Relaxed structures: Fm-3m NaBr(110) on Fm-3m SnF3(100)

3 cells of NaBr(110) on 2 of SnF3(100), with [001] along [011]; the film is strained by +4.2% and −1.7% in the plane and +0.0% along its normal. The learned potential PET-MAD placed the film on the substrate, for up to three pairs of terminations. DFT then relaxed up to 6 Å on each side of the interface, with the rest of the substrate held and the rest of the film rigid, and the same atoms of each slab alone.

The interface (27 Br, 60 F, 27 Na and 20 Sn atoms), relaxed in r2SCAN+rVV10:
134
Lattice="6.1395 0 0 0 12.279 0 0 0 51.84" pbc="T T F"
F 6.086 0.199 6.728
F 6.086 6.338 6.728
F 1.417 4.397 8.348
F 1.417 10.536 8.348
Sn 3.081 2.627 8.41
F 4.707 4.386 8.384
Sn 3.081 8.767 8.41
F 4.707 10.525 8.384
Sn 6.131 5.793 8.557
Sn 6.131 11.933 8.557
F 1.4 1.028 9.019
F 1.4 7.168 9.019
F 4.718 1.019 9.057
F 4.718 7.159 9.057
F 0.011 5.295 10.479
F 0.011 11.434 10.479
F 3.069 3.047 10.553
F 3.069 9.187 10.553
Sn 0 0 12.582
F 1.667 1.667 12.582
F 4.472 1.667 12.582
Sn 3.07 3.07 12.582
F 1.667 4.472 12.582
F 4.472 4.472 12.582
Sn 0 6.139 12.582
F 1.667 7.807 12.582
F 4.472 7.807 12.582
Sn 3.07 9.209 12.582
F 1.667 10.612 12.582
F 4.472 10.612 12.582
F 3.07 3.07 14.566
F 3.07 9.209 14.566
F 0 0 14.941
F 0 6.139 14.941
Sn 0 0 16.924
F 1.402 1.402 16.924
F 4.737 1.402 16.924
Sn 3.07 3.07 16.924
F 1.402 4.737 16.924
F 4.737 4.737 16.924
Sn 0 6.139 16.924
F 1.402 7.542 16.924
F 4.737 7.542 16.924
Sn 3.07 9.209 16.924
F 1.402 10.877 16.924
F 4.737 10.877 16.924
F 0 0 18.907
F 0 6.139 18.907
F 3.07 3.07 19.282
F 3.07 9.209 19.282
Sn 0 0 21.265
F 1.667 1.667 21.265
F 4.472 1.667 21.265
Sn 3.07 3.07 21.265
F 1.667 4.472 21.265
F 4.472 4.472 21.265
Sn 0 6.139 21.265
F 1.667 7.807 21.265
F 4.472 7.807 21.265
Sn 3.07 9.209 21.265
F 1.667 10.612 21.265
F 4.472 10.612 21.265
F 3.107 3.072 23.238
F 3.003 9.216 23.248
F 0.652 0.477 23.53
F 0.658 5.691 23.532
F 5.035 7.6 24.582
F 5.016 10.873 24.593
F 1.699 7.6 25.206
F 1.681 10.837 25.209
Sn 0.175 6.292 25.327
Sn 0.175 12.167 25.329
F 4.88 1.297 25.378
F 4.864 4.901 25.37
Sn 3.364 9.224 25.379
Sn 3.428 3.09 25.951
F 1.278 1.265 26.22
F 1.259 4.908 26.23
F 6.03 7.077 27.119
F 6.029 11.398 27.127
Br 3.671 1.233 28.335
Br 3.668 4.976 28.331
Na 0.175 9.242 28.31
Na 0.626 0.925 28.454
Na 0.623 5.279 28.457
Br 3.266 9.245 28.516
Br 0.56 3.103 30.42
Na 3.627 3.107 30.51
Br 0.44 7.216 30.527
Na 3.532 7.17 30.472
Br 0.441 11.273 30.528
Na 3.533 11.317 30.475
Na 0.49 1.064 32.572
Br 3.559 1.063 32.57
Na 0.49 5.146 32.572
Br 3.559 5.148 32.57
Na 0.487 9.245 32.597
Br 3.55 9.244 32.584
Br 0.487 3.105 34.665
Na 3.557 3.105 34.665
Br 0.487 7.198 34.665
Na 3.557 7.198 34.665
Br 0.487 11.291 34.665
Na 3.557 11.291 34.665
Na 0.487 1.059 36.747
Br 3.557 1.059 36.747
Na 0.487 5.152 36.747
Br 3.557 5.152 36.747
Na 0.487 9.245 36.747
Br 3.557 9.245 36.747
Br 0.487 3.105 38.83
Na 3.557 3.105 38.83
Br 0.487 7.198 38.83
Na 3.557 7.198 38.83
Br 0.487 11.291 38.83
Na 3.557 11.291 38.83
Na 0.482 1.06 40.883
Br 3.558 1.057 40.929
Na 0.482 5.153 40.883
Br 3.558 5.15 40.929
Na 0.482 9.246 40.883
Br 3.558 9.243 40.929
Br 0.487 3.107 42.971
Br 0.487 7.2 42.971
Br 0.487 11.293 42.971
Na 3.565 3.107 43.089
Na 3.565 7.2 43.089
Na 3.565 11.293 43.089
Na 0.492 1.061 44.905
Na 0.492 5.154 44.905
Na 0.492 9.247 44.905
Br 3.56 1.058 45.109
Br 3.56 5.151 45.109
Br 3.56 9.244 45.109

The strained slab of Fm-3m NaBr(110) alone (27 Br and 27 Na atoms), relaxed in r2SCAN+rVV10:
54
Lattice="6.1395 0 0 0 12.279 0 0 0 30.24" pbc="T T F"
Br 3.565 1.058 6.759
Br 3.565 5.151 6.759
Br 3.565 9.244 6.759
Na 0.493 1.063 6.96
Na 0.493 5.157 6.96
Na 0.493 9.25 6.96
Na 3.564 3.107 8.778
Na 3.564 7.2 8.778
Na 3.564 11.293 8.778
Br 0.492 3.11 8.896
Br 0.492 7.203 8.896
Br 0.492 11.296 8.896
Br 3.563 1.06 10.941
Br 3.563 5.153 10.941
Br 3.563 9.246 10.941
Na 0.493 1.063 10.981
Na 0.493 5.156 10.981
Na 0.493 9.249 10.981
Br 0.494 3.108 13.037
Na 3.564 3.108 13.037
Br 0.494 7.201 13.037
Na 3.564 7.201 13.037
Br 0.494 11.294 13.037
Na 3.564 11.294 13.037
Na 0.494 1.061 15.119
Br 3.564 1.061 15.119
Na 0.494 5.154 15.119
Br 3.564 5.154 15.119
Na 0.494 9.247 15.119
Br 3.564 9.247 15.119
Br 0.494 3.108 17.202
Na 3.564 3.108 17.202
Br 0.494 7.201 17.202
Na 3.564 7.201 17.202
Br 0.494 11.294 17.202
Na 3.564 11.294 17.202
Na 0.489 1.063 19.255
Br 3.565 1.06 19.301
Na 0.489 5.156 19.255
Br 3.565 5.153 19.301
Na 0.489 9.249 19.255
Br 3.565 9.246 19.301
Br 0.494 3.11 21.343
Br 0.494 7.203 21.343
Br 0.494 11.296 21.343
Na 3.572 3.11 21.461
Na 3.572 7.203 21.461
Na 3.572 11.296 21.461
Na 0.499 1.063 23.277
Na 0.499 5.156 23.277
Na 0.499 9.249 23.277
Br 3.567 1.06 23.481
Br 3.567 5.153 23.481
Br 3.567 9.246 23.481
